Relaxed structures: R-3m CuAlO2(01-12) on Pm-3m CsBr(110)

3 cells of CuAlO2(01-12) on 2 of CsBr(110), with [01-1-1] along [1-10]; the film is strained by +2.7% and +0.5% in the plane and −1.0% along its normal. The learned potential PET-MAD placed the film on the substrate, for up to three pairs of terminations. DFT then relaxed up to 6 Å on each side of the interface, with the rest of the substrate held and the rest of the film rigid, and the same atoms of each slab alone.

The strained slab of R-3m CuAlO2(01-12) alone (24 Al, 24 Cu and 48 O atoms), relaxed in r2SCAN+rVV10:
96
Lattice="0 6.04 0 -8.5418 0 0 0 0 30.24" pbc="T T F"
O -6.415 5.202 6.557
O -3.568 5.202 6.557
O -0.721 5.202 6.557
Cu -6.415 0.984 7.003
Cu -3.568 0.984 7.003
Cu -0.72 0.984 7.003
Al -7.839 4.197 7.072
Al -4.992 4.197 7.072
Al -2.144 4.197 7.072
O -6.416 2.862 7.354
O -3.568 2.862 7.354
O -0.721 2.862 7.354
O -7.838 4.384 8.898
O -4.991 4.384 8.898
O -2.144 4.384 8.898
Cu -7.838 0.175 9.331
Cu -4.991 0.175 9.331
Cu -2.144 0.175 9.331
Al -6.415 3.179 9.29
Al -3.568 3.179 9.29
Al -0.72 3.179 9.29
O -7.838 1.999 9.75
O -4.991 1.999 9.75
O -2.144 1.999 9.75
O -6.414 3.584 11.144
O -3.566 3.584 11.144
O -0.719 3.584 11.144
Al -7.837 2.397 11.62
Al -4.99 2.397 11.62
Al -2.143 2.397 11.62
Cu -6.414 5.417 11.621
Cu -3.567 5.417 11.621
Cu -0.72 5.417 11.621
O -6.414 1.217 12.119
O -3.566 1.217 12.119
O -0.719 1.217 12.119
O -7.837 2.875 13.456
O -4.99 2.875 13.456
O -2.143 2.875 13.456
Al -6.414 1.696 13.954
Al -3.566 1.696 13.954
Al -0.719 1.696 13.954
Cu -7.838 4.715 13.955
Cu -4.991 4.715 13.955
Cu -2.143 4.715 13.955
O -7.837 0.515 14.453
O -4.99 0.515 14.453
O -2.143 0.515 14.453
O -6.414 2.174 15.79
O -3.566 2.174 15.79
O -0.719 2.174 15.79
Al -7.837 0.994 16.288
Al -4.99 0.994 16.288
Al -2.143 0.994 16.288
Cu -6.414 4.014 16.289
Cu -3.567 4.014 16.289
Cu -0.72 4.014 16.289
O -6.414 5.854 16.787
O -3.566 5.854 16.787
O -0.719 5.854 16.787
O -7.837 1.472 18.124
O -4.99 1.472 18.124
O -2.143 1.472 18.124
Al -6.414 0.292 18.622
Al -3.566 0.292 18.622
Al -0.719 0.292 18.622
Cu -7.838 3.312 18.623
Cu -4.991 3.312 18.623
Cu -2.143 3.312 18.623
O -7.838 5.143 19.1
O -4.991 5.143 19.1
O -2.144 5.143 19.1
O -6.413 0.687 20.494
O -3.566 0.687 20.494
O -0.719 0.687 20.494
Cu -6.413 2.507 20.925
Cu -3.566 2.507 20.925
Cu -0.718 2.507 20.925
Al -7.837 5.546 20.955
Al -4.99 5.546 20.955
Al -2.143 5.546 20.955
O -6.413 4.34 21.347
O -3.566 4.34 21.347
O -0.719 4.34 21.347
O -7.837 5.854 22.897
O -4.989 5.854 22.897
O -2.142 5.854 22.897
Al -6.413 4.524 23.181
Al -3.566 4.524 23.181
Al -0.718 4.524 23.181
Cu -7.837 1.688 23.258
Cu -4.989 1.688 23.258
Cu -2.142 1.688 23.258
O -7.837 3.512 23.691
O -4.99 3.512 23.691
O -2.143 3.512 23.691
